Relaxed structures: Im-3m W(100) on Im-3m Ta(100)

1 cell of W(100) on 1 of Ta(100), with [010] along [001]; the film is strained by +4.3% and +4.3% in the plane and −3.0% along its normal. The learned potential PET-MAD placed the film on the substrate, for up to three pairs of terminations. DFT then relaxed up to 6 Å on each side of the interface, with the rest of the substrate held and the rest of the film rigid, and the same atoms of each slab alone.

The slab of Im-3m Ta(100) alone (Ta7), relaxed in r2SCAN+rVV10:
7
Lattice="3.294 0 0 0 3.294 0 0 0 23.04" pbc="T T F"
Ta 3.288 3.293 6.742
Ta 1.643 1.644 8.182
Ta 3.292 3.292 9.849
Ta 1.647 1.647 11.527
Ta 0 0.001 13.223
Ta 1.647 1.648 14.867
Ta 0 0.001 16.336
